Relaxed crystal structures

TaN2 (Pcca), relaxed in r2SCAN:
{"group": "Pcca", "cell": {"a": 5.446, "b": 4.192, "c": 5.211}, "sites": [["Ta", "4c", 0, 0.218, 0.25], ["N", "8f", 0.1055, 0.2531, 0.6473]]}
